Relaxed structures: amorphous Fe84B10Co6

A learned potential made each cell by melting and quenching, and DFT then relaxed it at 0 K.

A cell of the glass, with its volume free (10 B, 6 Co and 84 Fe atoms), relaxed in r2SCAN:
100
Lattice="10.4354 0 0 0 10.4354 0 0 0 10.4354" pbc="T T T"
Fe 8.802 1.527 0.112
Fe 7.837 8.924 0.052
Fe 4.958 1.206 0.172
Fe 3.815 5.553 0.235
Fe 6.804 2.831 0.384
Fe 9.966 9.982 0.466
Fe 3.678 7.907 0.637
Fe 1.571 3.83 0.661
Fe 3.103 0.005 0.796
Fe 0.995 1.354 0.845
Fe 8.075 5.105 0.863
Fe 5.606 9.33 0.944
B 3.016 2.244 1.05
Fe 9.806 7.363 0.974
Fe 1.391 8.78 1.075
Fe 1.725 6.226 1.344
Fe 9.581 3.254 1.436
Fe 7.348 0.559 1.72
Fe 5.742 5.132 1.749
B 9.582 0.924 1.914
Fe 7.525 7.153 1.886
B 5.377 7.508 2.027
Fe 5.088 2.543 2.137
Fe 3.348 4.105 2.332
Fe 10.145 5.414 2.388
Fe 9.136 9.275 2.581
Fe 7.524 2.728 2.771
Fe 3.73 6.456 2.814
Fe 3.219 8.918 2.841
Fe 0.89 0.02 2.926
Fe 5.196 0.167 2.888
Fe 3.086 1.284 2.918
Fe 1.155 2.897 2.977
Co 6.788 8.895 3.203
Fe 7.883 5.043 3.284
Fe 0.787 7.718 3.306
B 9.534 3.592 3.552
Fe 9.538 1.491 3.817
Fe 5.613 4.244 3.921
Fe 1.842 5.28 3.907
Fe 5.858 6.767 3.997
Fe 8.718 7.224 4.084
Fe 5.682 1.838 4.519
Fe 7.567 0.277 4.595
B 1.827 1.405 4.56
Fe 3.236 3.104 4.7
Fe 9.944 5.206 4.839
Fe 4.798 9.117 4.764
Fe 2.926 7.349 4.927
Fe 2.009 9.591 4.857
Fe 9.634 9.322 4.974
B 0.47 0.498 5.103
Fe 8.122 3.225 5.121
Co 0.58 3.043 5.352
Fe 4.098 5.361 5.446
Fe 3.714 0.772 5.514
Fe 7.31 5.582 5.541
Fe 7.101 8.378 5.609
Fe 0.594 7.209 5.682
Fe 5.668 3.724 6.192
Fe 1.719 4.858 6.347
Fe 9.594 1.341 6.358
Fe 7.041 1.623 6.532
Fe 5.068 7.394 6.54
B 4.98 1.855 6.645
Fe 5.685 10.112 6.844
Fe 1.71 1.073 6.863
Fe 8.886 7.34 6.85
Fe 3.25 9.19 6.955
Fe 0.617 9.286 7.004
Fe 9.222 4.715 7.052
Fe 3.162 2.97 7.227
B 7.45 3.678 7.217
Fe 8.363 9.916 7.248
Fe 2.652 6.87 7.26
Fe 6.697 5.668 7.788
Co 0.301 6.285 7.937
Fe 0.48 3.286 7.975
Fe 4.344 4.852 7.972
Fe 3.982 0.911 8.24
Fe 6.809 8.236 8.235
Fe 8.38 1.931 8.349
Fe 5.864 2.753 8.454
Fe 0.058 0.791 8.712
Co 4.384 6.957 8.784
Fe 2.147 4.901 8.952
Fe 9.896 8.529 9.01
Fe 4.599 9.231 9.129
Fe 1.965 9.836 9.146
Fe 6.66 0.36 9.184
Fe 8.385 4.037 9.182
B 8.712 10.364 9.237
Fe 8.371 6.579 9.337
Fe 2.178 2.06 9.371
Fe 1.805 7.369 9.499
Co 6.086 4.884 9.833
B 10.365 2.807 9.907
Co 4.086 3.352 10.071
Fe 10.347 5.24 10.115
Fe 6.075 7.097 10.418

A cell of the glass, with its volume free (10 B, 6 Co and 84 Fe atoms), relaxed in r2SCAN:
100
Lattice="10.4127 0 0 0 10.4127 0 0 0 10.4127" pbc="T T T"
Fe 2.55 8.187 0.047
B 5.257 6.738 0.284
Fe 10.258 1.546 0.357
B 6.729 4.26 0.444
Fe 8.961 7.478 0.409
Fe 0.765 6.069 0.482
Fe 8.548 5.133 0.666
Fe 1.804 10.299 0.653
Fe 8.107 2.576 1.058
Fe 10.342 3.758 1.059
Fe 6.154 0.514 1.188
Fe 2.319 3.975 1.195
Co 6.595 8.39 1.427
Fe 4.006 2.124 1.472
Fe 4.604 4.831 1.461
Fe 8.488 10.261 1.46
Fe 0.352 8.313 1.659
B 0.07 0.054 1.82
Fe 6.737 5.98 1.934
Fe 4.381 7.509 1.928
Co 3.742 10.084 1.916
Fe 1.595 1.799 2.134
B 2.412 8.483 2.105
Fe 6.145 3.249 2.246
Fe 2.296 6.307 2.332
Fe 9.915 5.931 2.76
Fe 8.492 7.771 2.774
Fe 9.697 1.781 2.866
B 7.322 9.534 3.042
Fe 8.445 3.842 3.266
Fe 0.727 3.911 3.254
Fe 1.409 9.879 3.255
Fe 7.368 1.261 3.397
Fe 3.395 3.715 3.424
Fe 5.349 9.781 3.535
Fe 5.068 1.659 3.606
Fe 9.38 9.813 3.714
Fe 6.212 7.649 3.832
Fe 4.465 6.005 3.964
Fe 3.343 8.266 3.966
Fe 2.854 1.043 4.058
Fe 0.673 7.736 4.142
Fe 7.408 5.713 4.473
Fe 5.817 3.837 4.645
Fe 1.804 5.679 4.59
B 9.831 2.999 4.709
Fe 0.573 1.153 4.837
Fe 1.691 3.22 5.21
Fe 9.84 5.105 5.227
Fe 8.824 7.627 5.167
Fe 7.212 9.531 5.228
Fe 8.696 1.347 5.499
Fe 4.271 0.051 5.616
Fe 3.998 2.425 5.64
Co 3.64 4.686 5.786
B 6.895 7.371 5.801
Fe 2.139 9.159 5.814
Fe 6.297 1.48 5.926
Fe 7.884 3.733 5.925
Fe 4.956 8.217 5.895
Fe 10.095 9.591 6.111
Fe 2.99 6.936 6.32
Fe 5.699 5.764 6.603
Co 0.371 7.287 6.562
Fe 2.039 0.897 6.715
Fe 10.333 2.796 6.775
B 5.774 10.015 6.886
Fe 1.113 5.06 6.999
Fe 8.182 6.203 7.035
Co 5.421 3.506 7.396
B 9.249 4.445 7.403
Fe 7.974 10.258 7.398
Fe 2.532 3.078 7.463
Fe 6.551 8.27 7.718
Fe 4.272 1.458 7.841
Fe 7.78 2.275 7.842
Fe 3.84 9.387 7.93
Fe 3.476 5.126 8.01
Fe 10.114 0.816 8.113
Fe 9.268 8.197 8.19
Fe 1.294 9.255 8.273
Fe 1.773 6.842 8.544
Fe 4.498 7.171 8.565
Fe 7.493 4.462 8.688
Fe 6.052 0.3 8.817
Fe 9.784 5.873 8.929
Fe 9.68 3.252 9.13
Fe 1.77 1.574 9.244
Fe 1.445 4.272 9.337
Fe 5.361 5.021 9.489
Fe 7.068 6.769 9.529
Co 8.136 1.047 9.741
Fe 3.69 3.245 9.677
B 0.402 7.803 9.812
Fe 7.574 9.183 9.786
Fe 3.943 0.554 10.026
Fe 5.964 2.532 10.008
Fe 10.093 9.704 10.092
Fe 5.073 8.842 10.163
Fe 3.2 5.878 10.323

A cell of the glass, with its volume free (10 B, 6 Co and 84 Fe atoms), relaxed in r2SCAN:
100
Lattice="10.4221 0 0 0 10.4221 0 0 0 10.4221" pbc="T T T"
Co 2.912 3.862 0.059
Fe 9.336 4.315 0.083
Fe 4.916 5.953 0.109
Fe 0.231 0.137 0.156
Fe 4.073 1.716 0.362
Fe 1.24 8.277 0.43
B 4.921 10.239 0.521
Fe 9.908 6.618 0.665
Fe 2.661 10.156 0.651
Fe 5.644 3.499 0.896
Fe 4.261 8.321 0.93
Fe 2.573 6.364 0.95
Fe 10.078 2.338 1.122
B 6.164 7.388 1.135
Fe 6.864 9.406 1.147
Fe 7.131 5.346 1.301
Fe 6.191 1.188 1.544
Fe 9.434 8.989 1.512
Fe 2.115 2.156 1.814
Fe 1.096 4.555 1.866
Fe 8.564 0.868 2.022
Fe 3.699 4.487 2.078
Fe 7.963 7.31 2.45
Fe 0.938 0.035 2.603
Fe 7.643 3.148 2.565
Fe 9.263 5.098 2.648
Fe 5.129 6.458 2.686
Fe 0.609 7.082 2.687
Co 2.701 8.299 2.712
Fe 3.789 0.258 2.763
B 5.769 4.353 2.803
Fe 5.424 8.933 2.975
Fe 4.668 2.569 3.05
Fe 0.071 2.683 3.475
Fe 7.748 9.441 3.506
B 9.497 0.081 3.638
Fe 2.665 6.067 3.588
Fe 7.1 5.399 3.903
Fe 6.11 0.804 4.029
B 6.421 7.464 4.046
Fe 2.408 3.725 4.078
Fe 10.12 8.599 4.258
Fe 2.336 1.471 4.399
Fe 8.352 1.696 4.383
Fe 4.58 4.832 4.536
Fe 0.449 5.249 4.458
Fe 2.144 9.574 4.651
Fe 4.188 7.935 4.777
Fe 8.887 4.094 4.951
Fe 8.228 7.234 5.039
Co 6.598 3.291 5.098
Fe 0.212 0.641 5.22
Fe 1.601 7.328 5.3
Fe 4.499 2.252 5.368
Fe 6.453 8.997 5.48
Fe 4.324 10.313 5.609
Fe 8.557 10.135 5.682
Co 5.865 6.424 5.794
Fe 0.664 2.871 5.903
B 2.734 2.903 6.176
Fe 1.925 5.014 6.366
Fe 6.425 0.936 6.596
Fe 9.918 6.701 6.55
Fe 0.476 9.058 6.604
Fe 8.729 2.387 6.733
Fe 3.569 6.644 6.691
Fe 4.395 4.241 6.828
Fe 7.629 5.044 6.764
Fe 2.043 0.834 6.911
B 8.935 8.571 6.924
Fe 2.839 8.893 6.912
Fe 5.145 8.503 7.313
Fe 10.143 4.444 7.416
Fe 7.463 7.376 7.572
Fe 4.125 1.885 7.761
Fe 6.577 3.022 7.758
Fe 9.907 0.397 7.906
Fe 1.305 7.094 8.042
Fe 7.497 9.692 8.023
Fe 2.039 3.356 8.133
Fe 5.452 6.166 8.203
B 7.877 1.366 8.396
B 8.431 3.878 8.47
Fe 3.158 5.489 8.733
Fe 9.053 6.007 8.778
Co 1.541 9.563 8.795
Fe 3.917 10.205 8.867
Fe 9.969 2.463 9.017
Fe 4.808 3.712 9.147
Fe 9.705 8.475 9.056
Fe 3.397 7.797 9.193
Fe 5.987 1.008 9.376
Co 6.984 4.935 9.402
Fe 1.897 1.51 9.513
Fe 0.958 5.213 9.59
Fe 5.832 8.667 9.578
Fe 8.337 0.193 10.09
Fe 7.63 2.641 10.234
Fe 7.779 7.5 10.221
B 1.013 3.28 10.382

A cell of the glass, with its volume free (10 B, 6 Co and 84 Fe atoms), relaxed in r2SCAN:
100
Lattice="10.4186 0 0 0 10.4186 0 0 0 10.4186" pbc="T T T"
Fe 3.824 7.093 0.141
Co 3.889 4.162 0.216
B 5.068 8.754 0.161
Fe 9.35 2.371 0.519
Fe 1.719 8.245 0.629
Co 3.422 9.97 0.591
Fe 4.983 1.504 0.703
Fe 2.647 2.022 0.811
Fe 10.233 6.034 1.011
Fe 0.724 0.442 1.264
Fe 0.991 3.698 1.269
Fe 6.185 7.4 1.308
B 8.141 8.447 1.407
Fe 8.711 0.094 1.603
Fe 6.048 9.97 1.557
Fe 7.369 2.312 1.902
Fe 6.591 4.892 2.124
Fe 4.341 5.683 2.077
Fe 1.911 6.432 2.253
Fe 10.112 8.205 2.347
Fe 4.087 8.253 2.256
Fe 4.718 3.078 2.493
Fe 8.944 4.448 2.554
Fe 8.135 6.72 2.587
Fe 3.639 0.485 2.768
Fe 9.856 2.194 2.851
Fe 1.915 9.224 2.851
Fe 1.793 2.022 3.176
B 10.086 6.34 3.28
Fe 7.533 9.074 3.347
Fe 5.863 1.134 3.354
Fe 0.673 4.621 3.506
B 5.262 9.522 3.527
Co 2.943 4.281 3.572
Fe 10.215 10.079 3.724
Fe 5.858 7.339 3.992
Fe 8.134 1.023 4.091
Fe 7.134 3.269 4.07
Fe 5.269 4.707 4.337
Fe 3.567 6.455 4.326
Fe 1.211 7.491 4.393
B 4.463 0.348 4.708
Fe 9.082 7.693 4.663
Fe 3.659 8.853 4.715
Fe 3.673 2.303 4.94
Fe 2.051 0.217 4.961
Fe 9.283 3.532 5.012
Fe 7.668 5.604 4.974
Fe 10.399 1.435 5.242
B 1.941 5.397 5.183
Fe 6.294 9.908 5.303
Fe 1.474 3.341 5.406
Fe 10.293 5.739 5.579
Fe 5.836 1.826 5.711
Fe 8.718 9.823 5.766
Fe 7.096 7.878 6.217
Fe 3.572 4.449 6.255
Fe 8.173 1.784 6.414
Fe 5.348 6.112 6.373
Fe 2.59 7.051 6.434
Fe 6.661 3.952 6.478
Fe 0.115 8.088 6.583
B 8.816 6.704 6.699
Fe 4.787 8.398 6.73
Fe 4.224 0.334 6.801
Co 2.176 9.368 6.993
Fe 2.103 1.55 7.08
B 4.13 2.494 7.145
Fe 10.325 0.252 7.309
Fe 0.09 2.839 7.258
Fe 8.919 4.551 7.331
Fe 1.325 5.259 7.437
Fe 7.1 10.25 7.691
Fe 7.26 6.036 7.98
Fe 8.563 8.401 8.113
Fe 6.045 2.001 8.174
Fe 4.97 4.063 8.324
Fe 3.764 6.09 8.372
B 0.11 8.935 8.504
Fe 2.524 3.56 8.635
B 7.101 4.006 8.569
Fe 8.541 2.42 8.664
Fe 9.81 6.425 8.702
Fe 1.605 7.473 8.728
Fe 5.859 7.765 8.769
Fe 3.605 8.821 8.858
Fe 3.605 1.427 9.032
Fe 0.108 4.181 9.331
Co 5.359 10.323 9.325
Fe 0.831 1.896 9.406
Fe 1.576 10.118 9.365
Fe 9.412 0.193 9.521
Fe 5.823 5.628 10.064
Fe 7.363 9.148 10.066
Fe 7.245 1.077 10.2
Fe 8.354 4.627 10.209
Fe 1.961 5.566 10.178
Co 7.976 6.894 10.281
Fe 6.329 3.304 10.406
Fe 9.852 8.475 10.414
